Relaxed surfaces of AlPd5Ni4Ti2 (P4/mmm)

Miller indices refer to the conventional cell with roughly a = 3.7 Å, c = 10.9 Å. A slab's termination, or an adsorbate's site, needn't be the most stable one. Unless it was free, the lattice is the bulk crystal's, which may come from another functional.

A (113) slab (5 Al, 20 Ni, 25 Pd and 10 Ti atoms), relaxed in LDA:
60
Lattice="5.2575 0 0 2.6288 13.4893 0 0 0 23.4577" pbc="T T F"
Pd 2.629 2.768 7.312
Pd 1.304 5.212 7.34
Pd 3.954 5.212 7.34
Ni 1.368 0.581 7.526
Ni 3.89 0.581 7.526
Ti 5.258 2.788 7.465
Pd 5.258 7.591 7.462
Ti 2.629 7.633 7.626
Pd 2.629 11.909 7.589
Al 5.258 11.918 7.608
Ni 3.868 9.714 7.707
Ni 6.647 9.714 7.707
Ti 2.629 1.25 9.439
Pd 5.258 1.266 9.528
Pd 1.314 3.644 9.524
Pd 3.943 3.644 9.524
Ti 5.258 6.04 9.5
Pd 2.629 6.001 9.598
Ni 3.951 8.169 9.617
Ni 6.564 8.169 9.617
Al 2.629 10.419 9.71
Pd 5.258 10.388 9.712
Ni 3.939 12.581 9.668
Ni 6.576 12.581 9.668
Pd 1.314 2.134 11.729
Pd 3.943 2.134 11.729
Pd 5.258 4.497 11.741
Ni 1.313 6.663 11.664
Ni 3.944 6.663 11.664
Pd 2.629 8.879 11.729
Al 5.258 8.879 11.729
Ti 2.629 13.215 11.679
Pd 5.258 13.26 11.717
Ti 2.629 4.542 11.779
Ni 3.944 11.094 11.794
Ni 6.571 11.094 11.794
Al 2.629 7.338 13.748
Pd 5.258 7.369 13.746
Ni 1.318 5.176 13.79
Ni 3.939 5.176 13.79
Ni 3.951 9.589 13.84
Ni 6.564 9.589 13.84
Pd 1.314 0.624 13.934
Pd 3.943 0.624 13.934
Pd 2.629 3.002 13.93
Pd 2.629 11.756 13.86
Ti 5.258 3.018 14.019
Ti 5.258 11.717 13.958
Al 5.258 5.839 15.849
Ni 3.868 8.043 15.751
Ni 6.647 8.043 15.751
Ti 2.629 10.125 15.831
Ni 1.261 3.687 15.932
Ni 3.996 3.687 15.932
Pd 2.629 5.849 15.868
Ti 2.629 1.48 15.993
Pd 5.258 10.166 15.996
Pd 5.258 1.5 16.146
Pd 3.954 12.545 16.118
Pd 6.561 12.545 16.118

A (001) slab (1 Al, 4 Ni, 5 Pd and 2 Ti atoms), relaxed in LDA with the first 4 atoms held:
12
Lattice="3.7176 0 0 0 3.7176 0 0 0 23.663" pbc="T T F"
Ni 1.859 0 11.061
Ni 0 1.859 11.061
Al 0 0 12.822
Pd 1.859 1.859 12.822
Pd 1.859 0 7.415
Pd 0 1.859 7.415
Ti 0 0 9.293
Pd 1.859 1.859 9.344
Ni 1.859 0 14.615
Ni 0 1.859 14.615
Ti 0 0 16.169
Pd 1.859 1.859 16.344

A (112) slab (5 Al, 20 Ni, 25 Pd and 10 Ti atoms), relaxed in LDA with the first 22 atoms held:
60
Lattice="5.2575 0 0 0 12.1412 0 0 0 26.1254" pbc="T T F"
Pd 1.314 4.363 10.904
Pd 3.943 4.363 10.904
Pd 0 2.008 11.231
Ti 2.629 1.975 11.215
Ni 1.314 12.021 11.667
Ni 3.943 12.021 11.667
Al 0 9.864 12.089
Pd 2.629 9.864 12.089
Ni 1.314 7.708 12.511
Ni 3.943 7.708 12.511
Pd 0 5.579 12.947
Ti 2.629 5.613 12.963
Pd 1.314 3.225 13.274
Pd 3.943 3.225 13.274
Ti 0 0.837 13.585
Pd 2.629 0.87 13.601
Ni 1.314 10.883 14.036
Ni 3.943 10.883 14.036
Pd 0 8.726 14.459
Al 2.629 8.726 14.459
Ni 1.314 6.57 14.881
Ni 3.943 6.57 14.881
Al 0 12.015 7.546
Pd 2.629 12.109 7.485
Ni 1.395 9.941 7.958
Ni 3.863 9.941 7.958
Pd 0 7.844 8.152
Ti 2.629 7.893 8.306
Pd 1.303 5.507 8.474
Pd 3.954 5.507 8.474
Pd 2.629 3.113 8.848
Ti 0 3.158 8.962
Ni 1.284 1.023 9.312
Ni 3.973 1.023 9.312
Pd 0 10.96 9.808
Al 2.629 11.003 9.778
Ni 1.308 8.795 10.161
Ni 3.949 8.795 10.161
Ti 0 6.703 10.463
Pd 2.629 6.686 10.583
Pd 2.629 4.441 15.311
Ti 0 4.5 15.425
Pd 1.314 2.095 15.674
Pd 3.943 2.095 15.674
Pd 0 11.907 15.958
Ti 2.629 11.893 16.092
Ni 1.341 9.787 16.36
Ni 3.917 9.787 16.36
Al 0 7.534 16.779
Pd 2.629 7.587 16.795
Ni 1.293 5.443 17.206
Ni 3.965 5.443 17.206
Ti 2.629 3.272 17.584
Pd 0 3.334 17.727
Pd 1.324 0.943 18.088
Pd 3.934 0.943 18.088
Ti 0 10.702 18.204
Pd 2.629 10.766 18.409
Ni 1.198 8.71 18.511
Ni 4.06 8.71 18.511

A (100) slab (3 Al, 12 Ni, 15 Pd and 6 Ti atoms), relaxed in LDA with the first 12 atoms held:
36
Lattice="3.7176 0 0 0 10.9438 0 0 0 23.9941" pbc="T T F"
Pd 1.859 0 11.068
Ni 0 1.761 11.068
Pd 1.859 3.491 11.068
Pd 0 5.472 11.068
Pd 1.859 7.453 11.068
Ni 0 9.183 11.068
Al 0 0 12.926
Ni 1.859 1.761 12.926
Ti 0 3.454 12.926
Pd 1.859 5.472 12.926
Ti 0 7.49 12.926
Ni 1.859 9.183 12.926
Pd 1.859 3.435 7.325
Pd 0 5.472 7.265
Pd 1.859 7.509 7.325
Pd 1.859 0 7.483
Ni 0 1.718 7.613
Ni 0 9.226 7.613
Ti 0 3.511 9.11
Pd 1.859 5.472 9.131
Ti 0 7.432 9.11
Ni 1.859 1.785 9.23
Ni 1.859 9.159 9.23
Al 0 0 9.28
Pd 1.859 0 14.711
Ni 0 1.786 14.79
Pd 1.859 3.534 14.832
Pd 1.859 7.41 14.832
Ni 0 9.158 14.79
Pd 0 5.472 14.893
Ni 1.859 1.719 16.5
Ni 1.859 9.224 16.5
Al 0 0 16.577
Ti 0 3.395 16.596
Ti 0 7.549 16.596
Pd 1.859 5.472 16.79

A (112) slab (10 Al, 40 Ni, 50 Pd and 20 Ti atoms), relaxed in LDA:
120
Lattice="5.2575 0 0 0 24.2823 0 0 0 26.5476" pbc="T T F"
Pd 2.629 24.264 7.52
Al 0 24.145 7.603
Ni 1.393 22.112 8.029
Ni 3.864 22.112 8.029
Pd 0 7.814 8.115
Ni 1.425 9.891 8.064
Ni 3.832 9.891 8.064
Pd 0 20.009 8.167
Ti 2.629 7.893 8.325
Ti 2.629 20.058 8.328
Pd 1.305 5.473 8.413
Pd 3.953 5.473 8.413
Pd 1.304 17.657 8.44
Pd 3.953 17.657 8.44
Pd 2.629 3.055 8.787
Pd 2.629 15.242 8.804
Ti 0 3.109 8.936
Ti 0 15.302 8.955
Ni 1.287 0.992 9.362
Ni 3.971 0.992 9.362
Ni 1.341 13.137 9.365
Ni 3.916 13.137 9.365
Pd 0 11.006 9.805
Al 2.629 11.062 9.807
Pd 0 23.104 9.918
Al 2.629 23.148 9.853
Ni 1.288 8.79 10.18
Ni 3.97 8.79 10.18
Ni 1.308 20.933 10.199
Ni 3.95 20.933 10.199
Ti 0 6.674 10.402
Ti 0 18.826 10.44
Pd 2.629 6.646 10.531
Pd 2.629 18.806 10.561
Pd 1.317 4.308 10.819
Pd 3.94 4.308 10.819
Pd 1.316 16.471 10.846
Pd 3.942 16.471 10.846
Ti 2.629 14.089 11.149
Ti 2.629 1.978 11.213
Pd 0 14.137 11.246
Pd 0 1.991 11.263
Ni 1.315 12.024 11.751
Ni 3.943 12.024 11.751
Ni 1.336 24.18 11.782
Ni 3.921 24.18 11.782
Al 0 9.882 12.117
Pd 2.629 9.854 12.095
Pd 2.629 21.991 12.148
Al 0 22.001 12.185
Ni 1.305 7.676 12.442
Ni 3.953 7.676 12.442
Ni 1.306 19.818 12.486
Ni 3.951 19.818 12.486
Pd 0 5.542 12.844
Ti 2.629 5.601 12.915
Pd 0 17.688 12.886
Ti 2.629 17.738 12.936
Pd 1.314 3.225 13.274
Pd 3.943 3.225 13.274
Pd 1.314 15.366 13.274
Pd 3.943 15.366 13.274
Ti 0 0.848 13.633
Ti 0 12.994 13.611
Pd 2.629 0.908 13.703
Pd 2.629 13.044 13.662
Ni 1.322 10.914 14.062
Ni 3.935 10.914 14.062
Ni 1.324 23.055 14.105
Ni 3.933 23.055 14.105
Pd 0 8.741 14.4
Al 2.629 8.731 14.362
Al 2.629 20.85 14.431
Pd 0 20.878 14.453
Ni 1.293 6.552 14.765
Ni 3.965 6.552 14.765
Ni 1.314 18.708 14.797
Ni 3.943 18.708 14.797
Ti 0 4.472 15.334
Pd 2.629 4.458 15.284
Pd 2.629 16.595 15.302
Ti 0 16.642 15.399
Pd 1.312 2.142 15.728
Pd 3.946 2.142 15.728
Pd 1.313 14.261 15.702
Pd 3.944 14.261 15.702
Pd 0 11.926 15.986
Pd 0 24.085 16.016
Ti 2.629 11.906 16.107
Ti 2.629 24.057 16.146
Ni 1.321 9.799 16.349
Ni 3.936 9.799 16.349
Ni 1.341 21.941 16.367
Ni 3.916 21.941 16.367
Pd 2.629 7.628 16.629
Al 0 7.584 16.695
Al 0 19.67 16.741
Pd 2.629 19.726 16.743
Ni 1.342 5.458 17.186
Ni 3.915 5.458 17.186
Ni 1.288 17.595 17.183
Ni 3.97 17.595 17.183
Ti 2.629 3.34 17.612
Ti 2.629 15.43 17.593
Pd 0 15.49 17.744
Pd 0 3.395 17.761
Pd 1.324 0.976 18.134
Pd 3.933 0.976 18.134
Pd 1.325 13.075 18.107
Pd 3.933 13.075 18.107
Ti 0 10.674 18.219
Ti 0 22.839 18.223
Pd 2.629 10.723 18.381
Pd 2.629 22.918 18.433
Ni 1.236 8.62 18.518
Ni 4.022 8.62 18.518
Ni 1.203 20.841 18.484
Ni 4.054 20.841 18.484
Al 2.629 6.587 18.945
Pd 0 6.467 19.027
